Relaxed structures: Sr2AlTaO6

Biaxial strain was applied to Sr2AlTaO6 in the (110) plane. Positive strain is tensile. The atoms and the rest of the lattice relaxed, so that the only stress is the imposed one.

Sr2AlTaO6 (Fm-3m), relaxed in optB88-vdW (CP2K):
{"group": "Fm-3m", "cell": {"a": 7.824}, "sites": [["Al", "4a", 0, 0, 0], ["O", "24e", 0, 0, 0.2464], ["Sr", "8c", 0.25, 0.25, 0.25], ["Ta", "4b", 0, 0, 0.5]]}

Sr2AlTaO6 (Fm-3m), +1% biaxial strain in the (110) plane, relaxed in optB88-vdW (CP2K):
{"group": "Immm", "cell": {"a": 5.501, "b": 5.587, "c": 7.902}, "sites": [["Al", "2a", 0, 0, 0], ["O", "4i", 0, 0, 0.2474], ["O", "8n", 0.2463, 0.2465, 0], ["Sr", "4j", 0, 0.5, 0.2508], ["Ta", "2c", 0, 0, 0.5]]}

Sr2AlTaO6 (Fm-3m), +2% biaxial strain in the (110) plane, relaxed in r2SCAN (our DFT code):
{"group": "Immm", "cell": {"a": 5.443, "b": 5.616, "c": 7.943}, "sites": [["Al", "2a", 0, 0, 0], ["O", "4i", 0, 0, 0.2478], ["O", "8n", 0.2457, 0.2458, 0], ["Sr", "4j", 0, 0.5, 0.252], ["Ta", "2c", 0, 0, 0.5]]}

Sr2AlTaO6 (Fm-3m), +2% biaxial strain in the (110) plane, relaxed in PBEsol (our DFT code):
{"group": "Immm", "cell": {"a": 5.429, "b": 5.604, "c": 7.925}, "sites": [["Al", "2a", 0, 0, 0], ["O", "4i", 0, 0, 0.2477], ["O", "8n", 0.2455, 0.2457, 0], ["Sr", "4j", 0, 0.5, 0.2522], ["Ta", "2c", 0, 0, 0.5]]}

Sr2AlTaO6 (Fm-3m), +2% biaxial strain in the (110) plane, relaxed in optB88-vdW (CP2K):
{"group": "Immm", "cell": {"a": 5.472, "b": 5.643, "c": 7.98}, "sites": [["Al", "2a", 0, 0, 0], ["O", "4i", 0, 0, 0.2485], ["O", "8n", 0.2463, 0.2467, 0], ["Sr", "4j", 0, 0.5, 0.2516], ["Ta", "2c", 0, 0, 0.5]]}

Sr2AlTaO6 (Fm-3m), +3% biaxial strain in the (110) plane, relaxed in r2SCAN (our DFT code):
{"group": "Immm", "cell": {"a": 5.413, "b": 5.671, "c": 8.021}, "sites": [["Al", "2a", 0, 0, 0], ["O", "4i", 0, 0, 0.249], ["O", "8n", 0.2457, 0.2459, 0], ["Sr", "4j", 0, 0.5, 0.2532], ["Ta", "2c", 0, 0, 0.5]]}

Sr2AlTaO6 (Fm-3m), +3% biaxial strain in the (110) plane, relaxed in PBEsol (our DFT code):
{"group": "Immm", "cell": {"a": 5.398, "b": 5.659, "c": 8.002}, "sites": [["Al", "2a", 0, 0, 0], ["O", "4i", 0, 0, 0.2488], ["O", "8n", 0.2456, 0.2458, 0], ["Sr", "4j", 0, 0.5, 0.2533], ["Ta", "2c", 0, 0, 0.5]]}

Sr2AlTaO6 (Fm-3m), +3% biaxial strain in the (110) plane, relaxed in optB88-vdW (CP2K):
{"group": "Immm", "cell": {"a": 5.444, "b": 5.698, "c": 8.058}, "sites": [["Al", "2a", 0, 0, 0], ["O", "4i", 0, 0, 0.2497], ["O", "8n", 0.2463, 0.2467, 0], ["Sr", "4j", 0, 0.5, 0.2524], ["Ta", "2c", 0, 0, 0.5]]}

Sr2AlTaO6 (Fm-3m), +3% biaxial strain in the (110) plane, other dimensions held, relaxed in r2SCAN (our DFT code):
{"group": "Immm", "cell": {"a": 5.506, "b": 5.671, "c": 8.021}, "sites": [["Al", "2a", 0, 0, 0], ["O", "4i", 0, 0, 0.2488], ["O", "8n", 0.2464, 0.2467, 0], ["Sr", "4j", 0, 0.5, 0.2519], ["Ta", "2c", 0, 0, 0.5]]}

Sr2AlTaO6 (Fm-3m), +3% biaxial strain in the (110) plane, other dimensions held, relaxed in PBEsol (our DFT code):
{"group": "Immm", "cell": {"a": 5.494, "b": 5.659, "c": 8.002}, "sites": [["Al", "2a", 0, 0, 0], ["O", "4i", 0, 0, 0.2486], ["O", "8n", 0.2463, 0.2466, 0], ["Sr", "4j", 0, 0.5, 0.252], ["Ta", "2c", 0, 0, 0.5]]}

Sr2AlTaO6 (Fm-3m), +3% biaxial strain in the (110) plane, other dimensions held, relaxed in optB88-vdW (CP2K):
{"group": "Immm", "cell": {"a": 5.532, "b": 5.698, "c": 8.058}, "sites": [["Al", "2a", 0, 0, 0], ["O", "4i", 0, 0, 0.2494], ["O", "8n", 0.247, 0.2474, 0], ["Sr", "4j", 0, 0.5, 0.2515], ["Ta", "2c", 0, 0, 0.5]]}
